Relaxed surfaces of Al8SiO14 (Pmc21)

Miller indices refer to the conventional cell with roughly a = 3.0 Å, b = 7.8 Å, c = 23.3 Å. A slab's termination, or an adsorbate's site, needn't be the most stable one. Unless it was free, the lattice is the bulk crystal's, which may come from another functional.

A (021) slab (48 Al, 84 O and 6 Si atoms), relaxed in r2SCAN with the first 51 atoms held:
138
Lattice="2.9376 0 0 0 46.6186 0 0 0 25.339" pbc="T T F"
O 1.469 46.195 10.725
O 1.469 21.209 10.832
Al 0 23.989 10.751
Al 0 28.743 10.796
O 0 15.38 10.959
O 1.469 24.871 11.008
Al 0 17.14 11.103
O 1.469 42.674 11.087
Al 1.469 33.725 11.239
O 0 5.687 11.368
O 0 11.073 11.53
O 0 27.126 11.506
Al 0 21.113 11.748
Al 1.469 6.826 11.85
O 1.469 17.659 11.879
O 0 32.832 11.983
Al 0 42.871 11.972
Al 0 39.953 12.124
O 0 8 12.211
O 1.469 13.409 12.163
Al 1.469 26.328 12.301
O 0 29.711 12.314
O 0 22.868 12.367
O 0 44.563 12.442
O 1.469 39.083 12.544
Al 0 9.615 12.685
Al 0 12.659 12.693
O 0 19.74 12.722
Al 1.469 45.649 12.856
Al 0 31.385 12.979
O 1.469 34.934 13.077
O 0 41.505 13.145
O 0 0.263 13.161
O 0 25.323 13.223
Al 1.469 18.747 13.445
O 1.469 10.003 13.521
O 1.469 6.306 13.685
Si 0 23.805 13.718
O 1.469 27.617 13.67
Si 0 35.463 13.739
O 0 37.06 13.713
Al 0 28.576 13.784
O 1.469 31.486 13.879
O 0 12.114 14.341
O 0 17.827 14.272
Al 1.469 38.31 14.258
Al 0 1.314 14.543
O 1.469 23.52 14.516
Al 0 6.068 14.588
O 1.469 45.152 14.624
O 0 39.323 14.75
O 1.114 0.287 6.437
Al 1.469 9.065 6.825
O 1.393 43.647 6.781
Al 2.582 0.709 7.067
O 1.469 18.296 7.304
O 2.391 2.575 7.471
O 0.01 28.984 7.482
Al 2.862 43.669 7.622
O 0 8.497 7.707
Al 0 18.893 7.992
O 0.093 34.464 8.037
Al 1.481 29.839 8.114
O 0.029 31.138 8.145
O 1.295 39.989 8.326
O 2.42 37.493 8.421
Al 0.934 2.533 8.456
O 0 20.603 8.475
O 2.731 5.732 8.6
O 1.469 15.191 8.628
Al 0 16.09 8.625
Al 0.046 32.831 8.729
Al 2.758 39.251 8.82
O 2.854 42.299 8.801
O 2.833 45.06 8.762
O 0.151 0.958 9.018
Al 2.913 7.324 9.146
Al 1.469 21.678 9.104
Al 0.208 35.733 9.21
O 1.469 11.043 9.314
O 0 17.623 9.401
O 0 22.876 9.368
Al 1.383 41.577 9.509
O 1.71 36.808 9.565
O 1.516 32.781 9.689
O 1.193 3.632 9.82
Al 2.674 4.684 9.937
Si 0.001 11.498 9.942
O 0 13.14 9.93
O 1.47 29.121 9.902
Si 0.018 46.158 9.858
O 1.442 7.718 10.039
O 2.823 40.286 10.391
Al 1.469 14.28 10.51
O 0.115 34.877 10.736
O 1.469 2.309 14.822
O 1.469 19.994 14.896
Al 2.937 41.064 14.904
Al 1.469 11.081 15.061
O 2.926 29.547 15.154
O 0.072 35.049 15.369
O 0 4.6 15.613
Al 1.44 30.676 15.606
O 1.468 41.734 15.609
Al 0 44.974 15.759
O 0 10.275 15.924
Al 0 17.3 15.924
Al 0 20.102 15.899
O 1.425 37.595 15.901
O 0 0.287 16.113
O 0 7.112 16.061
O 1.469 16.136 16.195
Al 1.469 3.49 16.259
O 0 21.739 16.545
O 2.898 31.392 16.482
Al 1.469 23.039 16.644
Al 2.86 36.786 16.613
O 1.469 12.751 16.662
O 0 24.03 16.842
O 1.469 44.341 16.809
O 0 18.657 16.902
Al 1.138 34.418 16.928
Al 0 8.771 16.962
O 0 2.669 17.115
Al 1.469 14.652 17.062
Al 0 5.752 17.185
Al 1.469 42.61 17.313
Si 0 1.057 17.543
O 2.611 33.659 17.528
O 1.325 36.014 17.557
O 1.469 5.052 17.715
O 1.469 8.648 17.796
Si 0 12.397 17.791
O 0 14.275 17.922
O 0 42.146 17.987
Al 2.753 31.964 18.181
O 1.469 0.83 18.272
O 1.285 31.61 18.931

A (100) slab (64 Al, 112 O and 8 Si atoms), relaxed in r2SCAN with the first 110 atoms held:
184
Lattice="7.688 0 0 0 22.9902 0 0 0 28.6078" pbc="T T F"
O 3.613 1.033 11.366
Al 5.625 1.923 11.366
O 7.286 2.705 11.366
O 3.39 4.566 11.366
Al 1.77 5.564 11.366
O 0.046 6.379 11.366
O 4.234 8.348 11.366
Al 5.797 9.393 11.366
O 7.313 10.618 11.366
O 4.075 12.528 11.366
Al 2.063 13.418 11.366
O 0.402 14.201 11.366
O 4.298 16.061 11.366
Al 5.918 17.059 11.366
O 7.642 17.874 11.366
O 3.454 19.843 11.366
Al 1.891 20.888 11.366
O 0.375 22.113 11.366
Si 2.873 0.621 12.835
O 6.129 0.759 12.835
O 1.385 1.322 12.835
O 5.038 2.926 12.835
Al 0.486 2.951 12.835
O 1.22 4.465 12.835
Al 4.294 4.518 12.835
O 5.226 6.059 12.835
O 2.433 6.608 12.835
Al 6.883 6.763 12.835
Al 3.963 7.421 12.835
O 6.45 8.475 12.835
O 5.054 10.537 12.835
Al 0.023 11.444 12.835
Si 4.815 12.116 12.835
O 1.559 12.254 12.835
O 6.303 12.817 12.835
O 2.65 14.421 12.835
Al 7.202 14.446 12.835
Al 3.394 16.013 12.835
O 6.468 15.96 12.835
O 2.462 17.554 12.835
O 5.255 18.103 12.835
Al 0.805 18.258 12.835
Al 3.724 18.916 12.835
O 1.238 19.97 12.835
O 2.634 22.032 12.835
Al 7.665 22.94 12.835
O 3.613 1.033 14.304
Al 5.625 1.923 14.304
O 7.286 2.705 14.304
O 3.39 4.566 14.304
Al 1.77 5.564 14.304
O 0.046 6.379 14.304
O 4.234 8.348 14.304
Al 5.797 9.393 14.304
O 7.313 10.618 14.304
O 4.075 12.528 14.304
Al 2.063 13.418 14.304
O 0.402 14.201 14.304
O 4.298 16.061 14.304
Al 5.918 17.059 14.304
O 7.642 17.874 14.304
O 3.454 19.843 14.304
Al 1.891 20.888 14.304
O 0.375 22.113 14.304
Si 2.873 0.621 15.773
O 6.129 0.759 15.773
O 1.385 1.322 15.773
O 5.038 2.926 15.773
Al 0.486 2.951 15.773
O 1.22 4.465 15.773
Al 4.294 4.518 15.773
O 5.226 6.059 15.773
O 2.433 6.608 15.773
Al 6.883 6.763 15.773
Al 3.963 7.421 15.773
O 6.45 8.475 15.773
O 5.054 10.537 15.773
Al 0.023 11.444 15.773
Si 4.815 12.116 15.773
O 1.559 12.254 15.773
O 6.303 12.817 15.773
O 2.65 14.421 15.773
Al 7.202 14.446 15.773
Al 3.394 16.013 15.773
O 6.468 15.96 15.773
O 2.462 17.554 15.773
O 5.255 18.103 15.773
Al 0.805 18.258 15.773
Al 3.724 18.916 15.773
O 1.238 19.97 15.773
O 2.634 22.032 15.773
Al 7.665 22.94 15.773
O 3.613 1.033 17.241
Al 5.625 1.923 17.241
O 7.286 2.705 17.241
O 3.39 4.566 17.241
Al 1.77 5.564 17.241
O 0.046 6.379 17.241
O 4.234 8.348 17.241
Al 5.797 9.393 17.241
O 7.313 10.618 17.241
O 4.075 12.528 17.241
Al 2.063 13.418 17.241
O 0.402 14.201 17.241
O 4.298 16.061 17.241
Al 5.918 17.059 17.241
O 7.642 17.874 17.241
O 3.454 19.843 17.241
Al 1.891 20.888 17.241
O 0.375 22.113 17.241
O 0.283 1.514 5.969
Al 0.381 2.994 6.813
Al 7.212 0.445 7.048
Si 3.693 0.488 6.993
O 1.099 4.445 7.023
O 5.45 0.662 7.216
O 2.952 22.08 7.24
O 0.176 22.356 8.208
O 7.15 2.455 8.291
O 3.388 4.552 8.278
Al 1.791 5.368 8.437
O 0.508 6.601 8.505
O 3.638 19.754 8.458
Al 2.476 20.975 8.539
O 3.653 1.19 8.663
Al 5.455 1.778 8.745
O 5.454 5.886 9.733
Al 7.041 6.819 9.748
O 2.494 17.47 9.741
O 1.247 20.02 9.738
Al 0.376 2.94 9.835
Al 4.23 4.574 9.781
O 2.824 6.525 9.796
O 6.029 8.322 9.829
Al 3.975 18.846 9.842
O 1.297 1.315 9.86
O 5.071 2.984 9.948
O 1.2 4.41 9.913
O 2.542 14.336 9.883
O 5.392 17.877 9.906
Al 7.66 22.888 9.854
Si 2.803 0.699 9.963
O 6.105 0.691 10.017
Al 4.418 7.34 9.956
O 2.61 22.083 9.966
Al 3.178 15.849 10.068
Al 1.018 18.345 10.062
Al 4.51 4.354 18.54
Al 6.67 6.849 18.546
O 5.078 10.588 18.642
O 1.583 12.186 18.59
Si 4.885 12.194 18.645
O 5.146 2.841 18.725
O 2.296 6.381 18.702
O 6.391 12.81 18.748
O 2.617 14.479 18.66
O 6.488 15.905 18.695
Al 3.27 18.835 18.651
Al 3.713 7.35 18.765
Al 0.028 11.393 18.754
Al 7.312 14.435 18.773
Al 3.458 16.069 18.827
O 4.864 18.02 18.812
O 1.658 19.818 18.779
O 5.194 5.975 18.867
O 6.441 8.525 18.87
O 2.234 17.381 18.874
Al 0.647 18.314 18.86
O 4.035 12.685 19.945
Al 2.233 13.273 19.863
O 4.05 8.259 20.15
Al 5.212 9.48 20.069
O 7.18 18.096 20.103
Al 5.897 16.863 20.171
O 0.538 13.95 20.316
O 4.3 16.047 20.33
O 7.511 10.861 20.4
O 4.736 10.585 21.368
O 2.238 12.157 21.392
Al 0.476 11.94 21.56
Si 3.995 11.983 21.615
O 6.589 15.941 21.584
Al 7.307 14.489 21.795
O 7.405 13.009 22.639

A (010) slab (48 Al, 84 O and 6 Si atoms), relaxed in r2SCAN with the first 58 atoms held:
138
Lattice="2.9376 0 0 0 22.9902 0 0 0 41.1325" pbc="T T F"
Si 0 22.369 15.751
O 1.469 3.147 16.332
Al 0 6.978 16.272
O 1.469 18.424 16.268
O 1.469 21.957 16.491
Al 0 4.074 16.603
Al 0 15.569 16.842
O 1.469 10.462 16.954
O 1.469 14.642 17.112
O 1.469 6.929 17.176
Al 0 18.473 17.173
Si 0 10.874 17.694
O 0 12.453 17.932
O 0 20.064 17.916
O 0 4.887 18.133
O 0 16.932 18.105
Al 1.469 21.067 18.503
Al 1.469 13.597 18.675
Al 1.469 5.931 18.796
O 0 22.232 19.007
O 0 10.173 19.181
O 0 7.03 19.346
O 0 14.515 19.328
Al 0 16.227 19.761
Al 0 8.544 20.08
O 1.469 12.373 20.191
O 1.469 20.285 20.164
Al 0 0.051 20.543
O 1.469 5.116 20.521
Al 0 11.546 20.589
O 1.469 16.611 20.612
O 1.469 0.878 20.941
O 1.469 8.79 20.968
Al 0 20.039 21.052
Al 0 4.732 21.371
O 0 3.02 21.805
O 0 18.525 21.786
O 0 21.668 21.951
O 0 10.737 22.125
Al 1.469 17.426 22.336
Al 1.469 2.102 22.457
Al 1.469 9.572 22.63
O 0 5.437 23.028
O 0 16.382 22.999
O 0 0.958 23.2
O 0 8.569 23.217
Si 0 22.369 23.439
O 1.469 3.147 24.02
Al 0 6.978 23.96
O 1.469 18.424 23.956
O 1.469 21.957 24.179
Al 0 4.074 24.291
Al 0 15.569 24.53
O 1.469 10.462 24.641
O 1.469 14.642 24.8
O 1.469 6.929 24.864
Al 0 18.473 24.861
Si 0 10.874 25.382
Al 1.469 17.081 7.23
O 0 16.266 7.662
O 1.469 18.457 8.374
O 1.469 14.565 9.217
O 1.469 10.66 9.334
Al 0 18.569 9.391
Al 0 15.398 9.465
Si 0 10.621 10.085
O 0 20.167 10.087
O 0 8.807 10.263
O 0 12.441 10.327
O 0 17.08 10.348
Al 1.469 13.407 10.862
Al 1.469 21.074 10.909
O 0 14.721 11.285
O 0 22.187 11.379
O 0 10.563 11.784
Al 0 8.789 12.028
Al 0 16.304 12.046
O 1.469 20.176 12.452
O 1.469 12.741 12.699
Al 0 0.089 12.901
O 1.469 5.267 12.928
O 1.469 16.64 12.895
O 1.469 8.565 12.977
Al 0 11.811 13.021
O 1.469 0.906 13.206
Al 0 20.022 13.395
Al 0 4.836 13.678
O 0 3.054 14.088
O 0 18.506 14.104
O 0 21.642 14.251
O 0 10.668 14.366
Al 1.469 2.19 14.736
Al 1.469 9.426 14.681
Al 1.469 17.414 14.671
O 0 8.469 15.345
O 0 16.373 15.297
O 0 0.94 15.445
O 0 5.421 15.395
O 0 12.435 25.688
O 0 16.916 25.738
O 0 4.878 25.835
O 0 19.964 25.788
Al 1.469 13.685 26.396
Al 1.469 5.919 26.461
Al 1.469 20.921 26.452
O 0 22.163 26.766
O 0 10.147 26.881
O 0 7.011 27.028
O 0 14.549 27.045
Al 0 16.331 27.455
Al 0 8.527 27.738
O 1.469 12.401 27.927
Al 0 0.316 28.111
O 1.469 5.145 28.238
Al 0 11.584 28.231
O 1.469 16.763 28.204
O 1.469 20.06 28.156
O 1.469 1.246 28.433
O 1.469 8.681 28.68
Al 0 4.809 29.086
Al 0 20.284 29.105
O 0 22.058 29.348
O 0 3.226 29.848
O 0 10.692 29.753
Al 1.469 9.579 30.223
Al 1.469 1.912 30.27
O 0 0.946 30.805
O 0 5.585 30.784
O 0 20.302 30.869
O 0 8.672 31.045
Si 0 22.116 31.047
Al 0 3.903 31.667
Al 0 7.074 31.742
O 1.469 22.155 31.799
O 1.469 3.07 31.915
O 1.469 6.962 32.759
O 0 4.771 33.47
Al 1.469 5.586 33.902

A (100) slab (96 Al, 168 O and 12 Si atoms), relaxed in r2SCAN with the first 110 atoms held:
276
Lattice="7.688 0 0 0 22.9902 0 0 0 34.483" pbc="T T F"
O 3.613 1.033 14.304
Al 5.625 1.923 14.304
O 7.286 2.705 14.304
O 3.39 4.566 14.304
Al 1.77 5.564 14.304
O 0.046 6.379 14.304
O 4.234 8.348 14.304
Al 5.797 9.393 14.304
O 7.313 10.618 14.304
O 4.075 12.528 14.304
Al 2.063 13.418 14.304
O 0.402 14.201 14.304
O 4.298 16.061 14.304
Al 5.918 17.059 14.304
O 7.642 17.874 14.304
O 3.454 19.843 14.304
Al 1.891 20.888 14.304
O 0.375 22.113 14.304
Si 2.873 0.621 15.773
O 6.129 0.759 15.773
O 1.385 1.322 15.773
O 5.038 2.926 15.773
Al 0.486 2.951 15.773
O 1.22 4.465 15.773
Al 4.294 4.518 15.773
O 5.226 6.059 15.773
O 2.433 6.608 15.773
Al 6.883 6.763 15.773
Al 3.963 7.421 15.773
O 6.45 8.475 15.773
O 5.054 10.537 15.773
Al 0.023 11.444 15.773
Si 4.815 12.116 15.773
O 1.559 12.254 15.773
O 6.303 12.817 15.773
O 2.65 14.421 15.773
Al 7.202 14.446 15.773
Al 3.394 16.013 15.773
O 6.468 15.96 15.773
O 2.462 17.554 15.773
O 5.255 18.103 15.773
Al 0.805 18.258 15.773
Al 3.724 18.916 15.773
O 1.238 19.97 15.773
O 2.634 22.032 15.773
Al 7.665 22.94 15.773
O 3.613 1.033 17.241
Al 5.625 1.923 17.241
O 7.286 2.705 17.241
O 3.39 4.566 17.241
Al 1.77 5.564 17.241
O 0.046 6.379 17.241
O 4.234 8.348 17.241
Al 5.797 9.393 17.241
O 7.313 10.618 17.241
O 4.075 12.528 17.241
Al 2.063 13.418 17.241
O 0.402 14.201 17.241
O 4.298 16.061 17.241
Al 5.918 17.059 17.241
O 7.642 17.874 17.241
O 3.454 19.843 17.241
Al 1.891 20.888 17.241
O 0.375 22.113 17.241
Si 2.873 0.621 18.71
O 6.129 0.759 18.71
O 1.385 1.322 18.71
O 5.038 2.926 18.71
Al 0.486 2.951 18.71
O 1.22 4.465 18.71
Al 4.294 4.518 18.71
O 5.226 6.059 18.71
O 2.433 6.608 18.71
Al 6.883 6.763 18.71
Al 3.963 7.421 18.71
O 6.45 8.475 18.71
O 5.054 10.537 18.71
Al 0.023 11.444 18.71
Si 4.815 12.116 18.71
O 1.559 12.254 18.71
O 6.303 12.817 18.71
O 2.65 14.421 18.71
Al 7.202 14.446 18.71
Al 3.394 16.013 18.71
O 6.468 15.96 18.71
O 2.462 17.554 18.71
O 5.255 18.103 18.71
Al 0.805 18.258 18.71
Al 3.724 18.916 18.71
O 1.238 19.97 18.71
O 2.634 22.032 18.71
Al 7.665 22.94 18.71
O 3.613 1.033 20.179
Al 5.625 1.923 20.179
O 7.286 2.705 20.179
O 3.39 4.566 20.179
Al 1.77 5.564 20.179
O 0.046 6.379 20.179
O 4.234 8.348 20.179
Al 5.797 9.393 20.179
O 7.313 10.618 20.179
O 4.075 12.528 20.179
Al 2.063 13.418 20.179
O 0.402 14.201 20.179
O 4.298 16.061 20.179
Al 5.918 17.059 20.179
O 7.642 17.874 20.179
O 3.454 19.843 20.179
Al 1.891 20.888 20.179
O 0.375 22.113 20.179
O 0.172 1.541 5.933
Al 0.334 2.997 6.802
Al 7.119 0.494 7.045
O 1.099 4.423 7.014
Si 3.626 0.589 7.078
O 5.364 0.737 7.254
O 2.916 22.164 7.299
O 3.411 4.537 8.249
O 0.06 22.404 8.198
O 7.132 2.439 8.302
Al 1.81 5.341 8.416
O 3.803 19.828 8.418
O 0.551 6.6 8.456
Al 2.593 20.992 8.577
O 3.621 1.263 8.753
Al 5.437 1.794 8.827
O 2.62 17.496 9.599
Al 4.267 4.593 9.743
O 5.489 5.892 9.705
Al 7.079 6.824 9.702
O 1.334 20.068 9.657
Al 0.364 2.935 9.831
O 2.868 6.504 9.809
Al 4.073 18.824 9.751
Al 7.596 22.883 9.848
O 1.258 1.291 9.893
O 1.206 4.394 9.892
O 6.049 8.29 9.882
Si 2.78 0.735 10.039
O 5.111 3.018 10.012
Al 4.446 7.354 10.018
O 2.586 14.4 9.974
Al 3.264 15.902 10.041
O 5.479 17.891 9.96
Al 1.175 18.388 10.018
O 2.695 22.108 10.031
O 6.061 0.702 10.103
O 3.435 19.705 11.244
O 3.412 4.528 11.302
O 0.162 6.457 11.287
O 7.139 10.549 11.303
O 0.479 13.933 11.32
O 0.124 17.834 11.257
O 0.363 22.064 11.331
O 7.292 2.699 11.374
Al 1.835 5.562 11.353
O 4.185 8.417 11.401
Al 5.891 9.336 11.434
O 4.354 16.08 11.357
Al 1.934 20.923 11.369
O 3.53 1.132 11.47
Al 5.63 1.982 11.495
Al 2.207 13.444 11.487
Al 5.927 17.139 11.489
O 3.777 12.532 11.606
O 5.243 6.058 12.739
Al 7.6 11.42 12.704
Al 7.247 14.345 12.723
O 6.565 15.973 12.742
Al 0.49 2.962 12.84
O 1.227 4.469 12.815
Al 4.273 4.551 12.804
O 2.479 6.567 12.826
Al 6.936 6.73 12.775
Al 3.971 7.458 12.836
Si 4.734 12.085 12.775
O 6.24 12.806 12.793
Al 3.421 15.986 12.849
O 2.504 17.545 12.766
Al 0.842 18.2 12.85
Al 3.723 18.928 12.816
O 1.273 19.93 12.779
O 2.639 22.015 12.827
Al 7.641 22.921 12.822
Si 2.831 0.623 12.893
O 6.111 0.753 12.865
O 1.332 1.281 12.854
O 5.042 2.959 12.888
O 6.449 8.399 12.879
O 5.045 10.496 12.877
O 1.463 12.264 12.877
O 2.578 14.521 12.925
O 5.293 18.159 12.864
O 6.225 0.769 21.606
O 5.11 3.026 21.558
Al 4.267 4.491 21.634
O 2.395 6.664 21.619
Al 6.846 6.705 21.633
Si 4.857 12.118 21.59
O 1.577 12.248 21.618
O 6.356 12.776 21.629
O 2.646 14.454 21.595
Al 7.198 14.457 21.643
Al 3.717 18.953 21.647
O 1.239 19.894 21.604
O 2.643 21.991 21.606
Si 2.954 0.59 21.708
O 1.447 1.311 21.69
O 1.123 4.478 21.74
O 5.184 6.049 21.717
Al 3.965 7.433 21.667
O 6.415 8.435 21.704
O 5.049 10.52 21.656
Al 0.047 11.426 21.661
Al 3.415 16.046 21.679
O 6.461 15.964 21.668
O 2.445 17.553 21.744
O 5.209 18.062 21.657
Al 0.752 18.225 21.708
Al 0.441 2.85 21.76
Al 0.088 22.915 21.779
O 3.911 1.036 22.877
Al 5.481 1.949 22.996
Al 1.761 5.644 22.994
O 4.158 12.627 23.013
Al 2.058 13.477 22.988
Al 1.797 20.832 23.048
O 3.334 4.585 23.126
Al 5.754 9.427 23.114
O 0.396 14.194 23.109
Al 5.853 17.058 23.129
O 3.503 19.912 23.082
O 7.209 2.438 23.163
O 7.564 6.339 23.226
O 4.253 8.21 23.239
O 7.325 10.569 23.152
O 4.276 16.023 23.181
O 7.526 17.952 23.196
O 0.549 22.044 23.18
Al 4.424 4.407 24.442
O 1.627 12.197 24.38
Si 4.908 12.23 24.444
O 5.102 2.905 24.508
O 2.209 6.396 24.523
Al 6.513 6.893 24.465
O 4.993 10.613 24.452
O 2.577 14.513 24.471
Al 3.242 18.849 24.465
Al 0.092 11.388 24.635
O 6.43 12.786 24.59
O 6.482 15.889 24.59
O 1.639 19.785 24.601
Al 3.615 7.329 24.732
Al 7.324 14.43 24.652
Al 3.421 16.088 24.74
O 4.82 17.999 24.674
O 6.354 8.573 24.826
O 2.199 17.387 24.778
Al 0.609 18.319 24.781
O 5.068 6.001 24.884
O 4.067 12.758 25.73
Al 2.251 13.289 25.656
Al 5.095 9.497 25.906
O 7.137 18.095 26.026
O 3.885 8.333 26.065
Al 5.878 16.836 26.067
O 0.556 13.934 26.181
O 4.277 16.032 26.234
O 7.628 10.909 26.285
O 4.772 10.669 27.184
O 2.324 12.232 27.229
Al 0.569 11.989 27.438
Si 4.062 12.084 27.405
O 6.589 15.918 27.469
Al 7.354 14.493 27.681
O 7.516 13.036 28.55
